Relaxed structures: amorphous Zr50Ti43Ba7 oxide

A learned potential made each cell by melting and quenching, and DFT then relaxed it at 0 K.

A cell of the glass, with its volume free (Ba2O66Ti15Zr17), relaxed in r2SCAN+rVV10:
100
Lattice="10.7044 0 0 0 10.7044 0 0 0 10.7044" pbc="T T T"
O 1.162 0.629 0.04
O 10.124 9.157 0.023
Zr 1.832 2.92 0.107
Zr 6.222 3.512 0.103
O 5.272 9.644 0.133
Ti 1.148 6.008 0.153
Zr 6.067 7.879 0.482
Ti 1.249 9.377 0.481
O 5.936 1.594 0.63
Ti 4.004 5.33 0.624
O 8.156 7.261 0.67
Ti 4.317 0.478 0.984
O 8.055 4.121 0.978
O 10.342 5.183 1.058
O 2.33 4.823 1.204
O 1.529 7.632 1.19
O 4.33 7.064 1.374
O 8.995 0.806 1.504
O 3.145 1.798 1.575
O 5.143 4.298 1.643
O 2.807 9.887 1.56
Zr 8.833 9.43 1.765
O 0.869 2.661 1.931
Zr 9.554 2.843 2.104
Zr 8.886 6.003 2.211
O 0.316 9.906 2.234
O 6.904 8.874 2.265
O 4.96 0.065 2.631
Zr 2.964 8.158 2.698
Zr 1.549 0.899 2.802
O 9.778 7.706 2.776
O 7.195 5.883 3.341
O 9.544 4.522 3.449
O 8.018 2.533 3.543
O 4.704 8.163 3.615
O 10.444 1.594 3.821
Ba 4.996 2.405 3.818
Ti 6.016 9.75 3.797
O 9.137 9.928 3.802
Ti 0.167 8.754 3.888
O 1.557 7.348 3.972
O 1.914 9.748 4.041
O 6.936 0.464 4.376
Ti 8.743 0.892 4.452
O 2.594 1.408 4.473
Zr 5.8 6.703 4.554
Zr 7.908 4.286 4.756
O 3.772 6.088 4.93
O 5.867 4.627 5.138
O 6.612 8.454 5.188
O 4.736 10.297 5.233
Ti 2.949 10.551 5.548
O 10.297 8.465 5.614
O 8.679 5.739 5.849
Ti 2.169 6.876 5.82
O 0.748 5.669 6.01
O 9.331 0.587 6.192
O 7.7 2.821 6.18
Ba 0.849 2.991 6.181
O 3.219 8.573 6.206
O 3.564 3.394 6.432
Ti 4.423 4.991 6.455
O 1.323 10.51 6.617
O 5.826 6.693 6.82
Zr 5.267 8.859 6.802
Zr 9.989 6.781 6.949
Ti 10.272 9.983 6.954
O 3.518 0.776 7.183
O 3.113 6.042 7.31
O 1.203 7.65 7.429
O 6.248 10.255 7.717
Ti 7.912 2.755 7.948
O 5.271 4.528 8.019
O 9.303 8.637 7.951
O 9.593 3.503 8.051
Zr 4.086 2.613 8.31
O 10.683 0.135 8.549
Ti 6.535 5.971 8.524
O 8.497 6.21 8.481
Ti 2.777 7.512 8.53
Zr 2.107 0.251 8.62
O 4.391 8.231 8.557
O 6.021 2.217 8.769
O 1.998 2.298 8.76
O 8.21 1.22 8.961
O 7.459 4.19 9.178
O 6.86 7.78 9.228
Zr 6.327 0.235 9.511
O 2.047 9.086 9.544
Ti 8.805 7.952 9.598
O 3.97 0.78 9.701
O 0.944 4.483 9.73
O 10.414 6.7 9.706
Zr 9.503 4.609 9.826
O 2.808 6.373 9.96
Zr 9.668 0.676 10.23
O 3.901 3.624 10.153
O 5.722 5.802 10.266
O 7.922 9.806 10.416
O 10.025 2.665 10.63

A cell of the glass, with its volume free (Ba3O65Ti14Zr17), relaxed in r2SCAN+rVV10:
99
Lattice="10.7348 0 0 0 10.7348 0 0 0 10.7348" pbc="T T T"
O 2.112 9.341 0.02
Ti 5.384 1.873 0.127
O 4.321 3.467 0.059
O 0.883 6.915 0.149
O 4.3 0.529 0.335
Zr 5.275 5.419 0.292
O 6.294 7.236 0.52
O 0.118 3.072 0.799
Zr 2.321 3.288 0.9
O 9.221 8.006 0.901
O 1.83 1.329 1.019
O 6.863 1.527 1.203
Ti 10.12 6.47 1.233
O 6.766 4.518 1.261
Ti 7.314 8.381 1.393
Ti 2.406 10.357 1.508
Zr 10.498 1.212 1.713
Zr 2.521 7.001 1.735
O 8.689 10.729 1.749
O 4.267 5.749 2.044
O 1.842 4.874 2.086
O 3.44 8.746 2.149
O 0.759 10.135 2.232
O 6.187 9.776 2.297
O 9.748 5.072 2.478
O 3.58 3.005 2.632
O 0.557 7.074 2.609
Zr 7.952 3.997 2.696
O 8.991 2.272 2.908
O 7.507 7.559 3.016
O 3.399 0.245 3.146
Zr 7.266 0.77 3.173
Ti 4.733 9.555 3.383
O 0.65 1.841 3.482
Ti 3.638 4.728 3.454
O 6.551 2.649 3.665
Zr 0.659 5.247 3.874
O 2.656 6.435 3.867
Ba 9.82 8.789 3.921
Zr 2.663 1.847 4.104
O 4.957 7.89 4.092
O 7.868 5.199 4.338
O 5.093 4.955 4.486
O 8.688 0.362 4.596
O 2.217 3.954 4.594
O 5.665 10.675 4.619
Zr 6.575 6.878 4.854
Zr 9.965 1.843 5.059
O 10.369 6.406 5.141
O 10.308 3.891 5.175
O 4.166 2.057 5.423
Ti 3.379 7.395 5.408
Zr 6.003 3.357 5.533
O 3.008 9.182 5.482
O 1.331 1.003 5.729
O 7.699 8.262 5.746
O 8.078 3.032 5.913
Ti 8.849 4.865 5.97
O 0.404 8.998 6.196
O 2.117 6.544 6.33
Ti 5.019 0.361 6.395
O 4.93 6.976 6.391
O 6.885 5.299 6.485
Ti 1.79 10.212 6.629
O 6.238 1.677 6.835
Zr 0.247 7.129 7.042
O 9.776 1.562 7.082
O 9.039 6.338 7.088
Ba 2.427 3.512 7.238
O 4.88 3.956 7.168
O 3.438 0.156 7.379
O 5.955 9.875 7.376
Zr 7.758 9.004 7.621
Ti 5.337 5.596 7.671
Zr 7.925 2.148 7.939
O 8.81 4.112 8.148
O 0.565 5.414 8.3
O 0.855 10.27 8.379
O 8.449 0.094 8.493
O 3.664 5.765 8.457
O 6.812 7.489 8.451
O 1.583 7.828 8.6
O 9.551 8.068 8.691
Ti 10.437 0.899 8.758
O 0.833 2.292 8.851
Zr 8.198 6.043 8.902
O 6.348 5.134 9.253
Ti 2.125 6.185 9.345
O 6.527 1.541 9.47
Ba 4.535 9.114 9.519
Zr 10.468 3.84 9.669
O 9.09 2.158 9.764
Zr 0.295 8.847 9.98
O 1.818 4.421 10.07
O 9.346 5.456 10.499
O 7.169 9.642 10.493
O 10.133 10.713 10.479
Ti 7.999 0.444 10.601
O 3.469 6.73 10.666

A cell of the glass, with its volume free (Ba2O66Ti15Zr17), relaxed in r2SCAN+rVV10:
100
Lattice="10.8122 0 0 0 10.8122 0 0 0 10.8122" pbc="T T T"
O 4.174 5.548 0.051
O 9.403 5.54 0.109
Zr 8.86 3.492 0.249
Zr 5.059 10.615 0.223
O 7.371 2.003 0.432
Ti 2.786 1.905 0.459
Zr 0.413 6.468 0.459
O 9.533 0.244 0.639
O 6.161 7.113 0.784
O 1.12 2.168 0.898
O 0.188 8.456 0.914
O 6.687 4.337 0.96
O 6.892 9.825 1.036
O 2.351 7.065 1.063
O 3.273 0.266 1.169
Ti 5.651 2.729 1.256
O 3.719 3.269 1.306
Ti 4.23 7.159 1.448
Zr 2.112 9.264 1.371
Zr 7.889 0.678 1.872
O 5.705 1.01 1.948
O 9.328 2.67 2.08
O 0.062 5.999 2.408
O 3.872 8.649 2.461
O 0.966 10.508 2.494
Zr 0.319 1.671 2.624
O 4.531 5.939 2.753
Zr 3.475 4.165 3.141
O 5.424 3.369 3.176
O 1.921 2.77 3.335
Ba 7.061 5.673 3.304
O 9.515 0.423 3.353
O 7.261 1.587 3.755
O 1.11 8.313 3.766
Ti 0.643 6.53 3.982
O 2.183 5.543 4.094
O 9.152 8.708 4.225
Ti 10.755 9.767 4.161
O 3.661 1.027 4.424
Ti 8.852 1.819 4.613
O 10.53 2.718 4.558
Zr 5.375 1.846 4.742
O 0.994 0.384 4.869
O 10.012 5.655 4.89
Ba 3.574 9.315 5.009
O 3.636 3.613 5.121
Zr 2.004 2.016 5.321
O 5.895 0.029 5.729
O 8.386 3.367 5.74
Ti 10.152 4.164 5.811
O 9.051 0.622 5.855
O 4.603 6.298 5.867
O 7.033 7.825 5.889
Ti 8.728 8.58 6.023
Zr 2.861 5.284 6.115
O 10.652 9.277 6.092
O 1.203 3.808 6.328
O 1.483 6.792 6.252
O 5.623 2.707 6.554
Ti 5.895 6.817 7.008
O 3.001 1.422 7.053
O 7.058 5.393 7.094
O 9.456 7.295 7.124
O 4.981 8.754 7.269
O 8.11 9.827 7.421
Ti 6.293 10.209 7.369
O 2.305 9.418 7.525
Ti 9.51 0.567 7.611
O 0.368 1.598 7.633
Zr 7.233 3.384 7.602
Zr 0.66 8.051 7.572
O 10.025 4.587 7.67
O 2.907 4.564 8.056
O 8.519 1.85 8.229
O 6.088 0.933 8.292
Zr 4.45 2.075 8.377
Zr 1.739 0.268 8.521
Zr 0.896 3.537 8.581
O 4.786 6.58 8.648
O 10.568 10.066 8.62
Zr 9.039 6.099 8.782
Ti 3.87 8.773 8.815
O 5.49 3.777 8.897
O 2.432 7.469 8.935
O 3.793 10.692 9.118
O 7.232 6.95 9.192
O 7.87 4.365 9.347
O 10.744 7.121 9.279
O 2.409 2.186 9.412
Ti 3.063 5.815 9.453
O 5.978 9.387 9.45
O 10.35 3.047 9.898
Zr 6.087 5.429 10.046
O 1.437 5.036 10.064
O 8.823 8.649 10.276
O 1.408 10.258 10.414
O 4.786 1.801 10.51
Ti 7.088 8.423 10.54
Ti 10.297 9.75 10.554
O 3.939 8.767 10.761

A cell of the glass, with its volume free (Ba2O66Ti15Zr17), relaxed in r2SCAN+rVV10:
100
Lattice="10.7007 0 0 0 10.7007 0 0 0 10.7007" pbc="T T T"
Zr 2.456 8.986 0.01
Zr 8.015 7.548 0.167
Zr 9.714 3.954 0.333
Ti 10.227 0.577 0.505
O 3.54 4.459 0.51
Ba 5.358 0.562 0.601
O 0.281 2.301 0.648
O 9.5 9.017 0.809
Ti 2.57 5.977 1.029
O 6.67 8.995 1.008
O 1.155 10.376 1.018
O 8.536 0.702 1.121
O 5.417 2.916 1.114
Ti 6.369 4.444 1.132
O 1.332 7.5 1.135
O 8.018 3.771 1.246
O 6.401 6.462 1.249
O 2.88 1.869 1.35
O 3.7 9.203 1.695
Ti 5.326 7.85 1.909
Ti 8.127 9.875 2.123
O 3.714 6.73 2.272
Zr 3.862 3.312 2.508
O 2.099 4.646 2.497
Zr 10.585 8.128 2.518
O 8.352 7.762 2.571
O 10.207 6.045 2.654
Zr 2.061 0.534 2.883
O 5.359 4.656 2.861
O 6.702 10.624 2.97
O 9.606 9.941 3.189
O 1.407 9.269 3.436
Ti 0.728 5.053 3.624
O 5.325 8.129 3.643
O 5.166 2.02 3.695
O 7.846 4.92 3.653
Zr 3.085 8.136 3.711
O 10.574 3.425 3.804
O 8.116 2.339 3.853
O 2.626 2.334 3.974
O 3.548 0.004 4.106
Ti 8.523 6.601 4.056
O 0.539 0.827 4.235
Ti 6.806 1.214 4.23
O 1.491 6.839 4.15
O 9.867 7.971 4.749
Zr 5.992 4.786 4.783
Ti 8.814 3.741 4.862
O 4.234 5.98 4.986
O 9.758 5.514 5.133
O 8.167 0.091 5.191
O 7.023 6.705 5.165
Zr 10.095 10.032 5.224
Ti 4.046 1.407 5.284
Zr 0.921 2.452 5.395
O 1.485 4.605 5.475
O 3.578 8.53 5.6
O 4.668 3.455 5.687
O 5.853 0.955 5.937
O 7.381 3.817 5.967
Zr 5.306 7.467 6.003
Zr 0.502 6.69 6.072
O 9.949 3.127 6.392
O 2.67 2.401 6.524
Zr 3.269 4.76 6.516
O 0.733 8.794 6.639
O 0.349 0.838 6.845
O 3.361 0.059 6.869
O 2.33 6.662 6.937
O 6.334 9.037 6.89
Ti 7.425 10.606 6.914
O 9.015 9.599 7.086
O 5.364 5.626 7.17
Zr 2.708 8.796 7.435
O 8.248 1.453 7.564
O 10.554 5.88 7.878
O 4.422 7.788 7.925
Ti 2.324 1.166 8.016
Ti 9.866 2.148 7.999
Ba 6.181 2.905 8.108
Zr 10.453 9.435 8.468
O 3.411 4.505 8.555
O 1.063 2.496 8.714
Ti 5.704 9.064 8.731
O 6.537 10.667 8.797
O 1.738 10.228 8.858
Zr 4.768 5.941 9.151
O 1.264 7.936 9.183
O 9.377 7.916 9.233
O 3.472 1.794 9.288
O 9.189 3.315 9.27
O 9.958 0.469 9.426
O 6.505 7.584 9.448
Ti 0.029 6.487 9.481
O 4.109 9.537 9.636
O 6.144 4.774 9.969
Zr 2.251 3.092 10.303
O 3.493 7.016 10.429
O 0.996 4.981 10.498
O 9.278 5.939 10.696

A cell of the glass, with its volume free (Ba3O65Ti14Zr17), relaxed in r2SCAN+rVV10:
99
Lattice="10.7931 0 0 0 10.7931 0 0 0 10.7931" pbc="T T T"
O 7.67 0.526 0.05
Ba 7.826 8.432 0.149
O 10.679 1.072 0.336
O 4.573 7.653 0.345
O 4.91 10.434 0.282
O 3.201 2.1 0.567
Zr 5.085 5.741 0.642
O 8.898 2.74 0.732
O 8.873 5.449 0.98
O 6.605 4.209 1.081
Zr 6.984 2.125 1.461
Ti 10.311 6.673 1.638
O 1.296 7.364 1.596
O 2.224 10.086 1.566
O 6.68 6.676 1.834
Zr 3.598 0.71 1.869
Ti 10.029 1.599 1.98
O 3.848 5.404 2.249
O 9.83 8.448 2.209
O 0.623 5.195 2.395
Ti 7.732 5.132 2.562
O 7.181 9.263 2.563
O 8.406 0.98 2.796
O 5.469 1.628 2.781
Ti 2.26 6.092 2.778
O -0.001 0.139 2.872
Zr 1.055 9.084 2.854
O 7.763 3.39 3.066
O 2.563 1.789 3.367
O 10.508 2.723 3.416
O 9.263 5.903 3.368
Ti 6.528 7.745 3.361
O 2.373 7.693 3.701
Zr 8.813 9.759 3.831
O 4.384 10.325 3.759
O 6.798 5.706 4.156
O 4.984 7.754 4.21
Zr 0.094 4.761 4.399
Ti 5.56 0.694 4.48
Ba 4.462 3.981 4.453
O 2.065 5.204 4.468
Zr 1.11 1.252 4.559
O 7.9 8.047 4.607
O 10.522 8.82 4.604
O 1.949 10.116 4.578
Zr 8.602 2.314 4.69
Zr 3.492 8.802 4.972
O 9.732 0.577 5.124
O 6.995 10.503 5.06
O 6.645 2.439 5.183
O 9.075 4.203 5.344
Zr 8.222 6.224 5.544
O 10.286 6.448 5.667
O 0.459 3.076 5.868
O 4.752 1.28 6.05
O 2.142 1.413 6.334
Ti 0.232 8.249 6.29
O 2.026 7.712 6.393
O 4.341 5.562 6.49
O 8.754 9.319 6.647
O 4.599 9.492 6.573
O 8.635 2.042 6.804
O 6.862 7.255 6.928
Zr 6.67 9.283 6.911
Ti 9.55 0.047 7.071
O 7.673 4.915 7.148
O 0.418 10.073 7.055
Zr 6.481 2.101 7.23
Zr 3.402 0.301 7.479
Zr 9.457 3.881 7.529
Zr 2.634 5.981 7.533
Ti 1.459 2.765 7.561
O 0.561 4.987 7.677
O 7.064 0.27 7.908
O 2.826 3.88 7.933
Zr 5.842 5.643 7.868
O 10.338 7.707 7.981
O 5.524 3.608 8.097
O 4.324 7.011 8.501
O 4.866 1.162 8.556
O 10.635 2.488 8.608
O 2.335 1.561 8.78
O 3.111 9.608 8.883
O 9.496 0.066 8.966
O 6.084 9.124 9.042
O 8.094 2.963 9.121
Ti 0.032 6.387 9.056
O 1.808 6.701 9.25
O 9.399 5.09 9.275
Zr 3.917 2.801 9.631
Ti 4.415 8.501 9.559
O 6.728 5.777 9.837
Ti 6.056 0.36 9.921
Ti 9.402 1.635 9.872
Ba 0.856 9.618 9.985
O 4.072 4.717 10.15
Ti 8.021 4.516 10.365
O 5.751 2.133 10.615
O 10.225 7.235 10.643

A cell of the glass, with its volume free (Ba2O66Ti15Zr17), relaxed in r2SCAN+rVV10:
100
Lattice="10.8571 0 0 0 10.8571 0 0 0 10.8571" pbc="T T T"
Ba 4.787 6.735 0.174
Ti 8.107 4.481 0.319
Ti 0.161 5.348 0.496
Zr 4.713 2.737 0.63
O 8.5 8.538 0.885
Zr 7.619 1.357 1.037
O 5.487 0.62 1.15
O 1.772 5.363 1.34
O 0.156 9.337 1.333
O 2.534 8.008 1.393
O 6.731 3.192 1.547
O 9.423 0.734 1.648
O 9.856 4.269 1.683
O 3.178 2.472 1.945
O 7.513 5.593 1.885
O 10.378 6.63 1.946
O 4.715 4.457 2.069
Ti 9.682 8.356 2.161
Ba 1.091 1.02 2.578
Ti 2.159 6.629 2.671
Ti 6.414 4.562 2.944
O 5.672 9.016 2.922
Ti 5.376 10.762 2.885
O 7.116 0.745 3.001
Ti 9.348 5.356 3.139
O 3.885 6.837 3.058
O 3.658 0.178 3.334
Ti 3.528 3.539 3.404
O 9.173 9.634 3.613
O 2.367 4.877 3.884
O 8.89 7.143 3.881
O 1.099 7.51 3.899
O 7.971 4.263 4.057
Ti 8.537 0.671 4.178
O 9.804 1.893 4.238
O 5.995 5.955 4.243
O 5.182 3.401 4.437
Zr 4.998 7.782 4.38
O 2.475 2.422 4.61
O 10.372 4.695 4.579
O 1.285 10.516 4.79
Ti 8.626 8.548 5.015
O 5.437 0.164 5.214
Zr 3.196 0.075 5.349
O 7.53 1.847 5.259
O 3.442 8.779 5.265
Zr 1.238 3.875 5.404
O 6.773 8.541 5.492
Zr 1.173 8.656 5.475
Zr 8.904 3.289 5.701
O 8.327 10.475 5.82
Zr 5.503 2.099 6.133
Zr 5.926 5.262 6.154
O 10.084 8.746 6.188
O 10.771 2.794 6.446
O 4.766 6.862 6.447
Ti 6.474 10.018 6.678
O 3.696 1.315 6.843
O 6.942 3.508 6.827
O 7.583 6.009 6.841
O 1.7 7.458 7.031
O 4.517 3.919 7.12
O 1.718 4.715 7.103
O 2.423 9.886 7.169
Zr 3.56 8.079 7.613
Zr 9.552 10.398 7.57
O 6.306 1.056 7.749
O 5.043 9.59 7.747
O 0.391 0.567 7.904
O 10.002 6.571 7.882
O 9.121 3.991 8.015
O 8.962 1.467 8.081
O 7.581 9.644 8.101
Ti 3.246 4.136 8.407
O 2.057 2.583 8.503
Ti 8.488 5.837 8.461
Zr 0.98 6.177 8.453
Zr 2.341 0.537 8.579
Zr 10.778 2.666 8.641
Zr 7.479 2.705 8.726
O 3.208 6 8.7
O 7.495 7.178 9.328
O 9.724 9.379 9.322
Zr 5.663 0.026 9.602
O 3.156 8.428 9.588
O 0.635 4.49 9.69
O 7.037 4.617 9.666
O 3.874 0.786 9.889
Ti 7.809 8.794 9.958
O 6.189 2.007 10.146
O 4.062 3.88 10.054
O 1.407 10.327 10.219
O 0.102 1.658 10.348
O 0.754 7.065 10.297
O 7.891 0.033 10.395
O 9.278 5.611 10.401
O 6.021 9.062 10.381
O 8.614 2.796 10.563
Ti 1.735 8.575 10.772
Zr 10.211 10.742 10.794
